Relaxed structures: Cr4AlTe8

Films of Cr4AlTe8 with (001) faces were cut to different thicknesses. Each has the bulk's composition, and bare surfaces. Indices refer to the conventional cell of the ordered crystal (F-43m). The in-plane lattice was held at the bulk's, and all atoms relaxed.

Cr4AlTe8 (F-43m), spin-polarized, relaxed in PBEsol:
{"group": "F-43m", "cell": {"a": 11.075}, "sites": [["Al", "4a", 0, 0, 0], ["Cr", "16e", 0.1174, 0.1174, 0.3826], ["Te", "16e", 0.122, 0.122, 0.622], ["Te", "16e", 0.1366, 0.1366, 0.1366]]}

The (001) surface of Cr4AlTe8 (F-43m), 5.5 Å film, spin-polarized, relaxed in r2SCAN:
13
Lattice="8.0053 0 0 0 8.0053 0 0 0 16.0244" pbc="T T F"
Te 0 1.808 6.475
Te 4.003 1.819 6.465
Te 0 6.197 6.475
Te 4.003 6.186 6.465
Cr 2.005 0 6.939
Cr 6 0 6.939
Al 4.003 4.003 8.012
Cr 0 2.005 9.086
Cr 0 6 9.086
Te 1.808 0 9.55
Te 6.197 0 9.55
Te 1.819 4.003 9.559
Te 6.186 4.003 9.559

The (001) surface of Cr4AlTe8 (F-43m), 5.5 Å film, spin-polarized, relaxed in PBEsol:
13
Lattice="7.8308 0 0 0 7.8308 0 0 0 16.0244" pbc="T T F"
Te 0 1.73 6.329
Te 0 6.101 6.329
Te 3.915 1.68 6.571
Te 3.915 6.151 6.571
Cr 1.894 0 7.152
Cr 5.937 0 7.152
Al 3.915 3.915 8.012
Cr 0 1.894 8.873
Cr 0 5.937 8.873
Te 1.68 3.915 9.454
Te 6.151 3.915 9.454
Te 1.73 0 9.696
Te 6.101 0 9.696

The (001) surface of Cr4AlTe8 (F-43m), 11.1 Å film, spin-polarized, relaxed in r2SCAN:
26
Lattice="8.0053 0 0 0 8.0053 0 0 0 21.5616" pbc="T T F"
Te 4.003 1.817 6.366
Te 4.003 6.188 6.366
Te 0 1.832 6.619
Te 0 6.173 6.619
Cr 1.987 0 6.877
Cr 6.019 0 6.877
Al 4.003 4.003 7.846
Cr 0 1.895 9.341
Cr 0 6.11 9.341
Te 1.846 4.003 9.447
Te 6.159 4.003 9.447
Te 1.921 0 9.475
Te 6.084 0 9.475
Te 4.003 2.082 12.086
Te 0 2.157 12.115
Te 0 5.849 12.115
Te 4.003 5.924 12.086
Cr 2.108 4.003 12.221
Cr 5.898 4.003 12.221
Al 0 0 13.716
Cr 4.003 2.016 14.684
Cr 4.003 5.989 14.684
Te 2.17 4.003 14.943
Te 5.835 4.003 14.943
Te 2.186 0 15.196
Te 5.819 0 15.196

The (001) surface of Cr4AlTe8 (F-43m), 11.1 Å film, spin-polarized, relaxed in PBEsol:
26
Lattice="7.8308 0 0 0 7.8308 0 0 0 21.5616" pbc="T T F"
Te 3.915 1.71 6.458
Te 3.915 6.121 6.458
Te 0 1.841 6.696
Te 0 5.99 6.696
Cr 1.9 0 7.021
Cr 5.931 0 7.021
Al 3.915 3.915 7.89
Cr 0 1.823 9.364
Cr 0 6.008 9.364
Te 1.772 3.915 9.489
Te 6.059 3.915 9.489
Te 1.919 0 9.577
Te 5.912 0 9.577
Te 3.915 1.996 11.984
Te 3.915 5.835 11.984
Te 0 2.144 12.072
Te 0 5.687 12.072
Cr 2.093 3.915 12.198
Cr 5.738 3.915 12.198
Al 0 0 13.671
Cr 3.915 2.015 14.541
Cr 3.915 5.816 14.541
Te 2.075 3.915 14.866
Te 5.756 3.915 14.866
Te 2.205 0 15.103
Te 5.625 0 15.103

The (001) surface of Cr4AlTe8 (F-43m), 16.6 Å film, spin-polarized, relaxed in r2SCAN:
39
Lattice="8.0053 0 0 0 8.0053 0 0 0 27.0988" pbc="T T F"
Te 4.003 1.812 6.308
Te 4.003 6.193 6.308
Te 0 1.825 6.554
Te 0 6.18 6.554
Cr 1.991 0 6.835
Cr 6.015 0 6.835
Al 4.003 4.003 7.786
Cr 0 1.891 9.269
Cr 0 6.114 9.269
Te 1.933 0 9.431
Te 6.072 0 9.431
Te 1.849 4.003 9.387
Te 6.156 4.003 9.387
Te 0 2.158 12.036
Te 0 5.847 12.036
Te 4.003 2.103 12.209
Cr 2.104 4.003 12.184
Cr 5.901 4.003 12.184
Te 4.003 5.902 12.209
Al 0 0 13.549
Cr 4.003 2.104 14.915
Te 2.103 4.003 14.89
Te 5.902 4.003 14.89
Cr 4.003 5.901 14.915
Te 2.158 0 15.063
Te 5.847 0 15.063
Te 4.003 1.849 17.712
Te 0 1.933 17.668
Te 0 6.072 17.668
Te 4.003 6.156 17.712
Cr 1.891 0 17.83
Cr 6.114 0 17.83
Al 4.003 4.003 19.312
Cr 0 1.991 20.264
Cr 0 6.015 20.264
Te 1.825 0 20.545
Te 6.18 0 20.545
Te 1.812 4.003 20.791
Te 6.193 4.003 20.791

The (001) surface of Cr4AlTe8 (F-43m), 16.6 Å film, spin-polarized, relaxed in PBEsol:
39
Lattice="7.8308 0 0 0 7.8308 0 0 0 27.0988" pbc="T T F"
Te 3.915 1.702 6.476
Te 3.915 6.129 6.476
Te 0 1.832 6.69
Te 0 5.999 6.69
Cr 1.901 0 7.056
Cr 5.93 0 7.056
Al 3.915 3.915 7.898
Cr 0 1.812 9.353
Cr 0 6.018 9.353
Te 1.777 3.915 9.495
Te 6.054 3.915 9.495
Te 1.935 0 9.611
Te 5.896 0 9.611
Te 0 2.151 12.047
Te 0 5.68 12.047
Te 3.915 2.012 12.212
Cr 2.076 3.915 12.226
Cr 5.755 3.915 12.226
Te 3.915 5.819 12.212
Al 0 0 13.549
Cr 3.915 2.076 14.873
Te 2.012 3.915 14.887
Te 5.819 3.915 14.887
Cr 3.915 5.755 14.873
Te 2.151 0 15.051
Te 5.68 0 15.051
Te 0 1.935 17.488
Te 0 5.896 17.488
Te 3.915 1.777 17.604
Te 3.915 6.054 17.604
Cr 1.812 0 17.746
Cr 6.018 0 17.746
Al 3.915 3.915 19.201
Cr 0 1.901 20.043
Cr 0 5.93 20.043
Te 1.832 0 20.409
Te 5.999 0 20.409
Te 1.702 3.915 20.623
Te 6.129 3.915 20.623
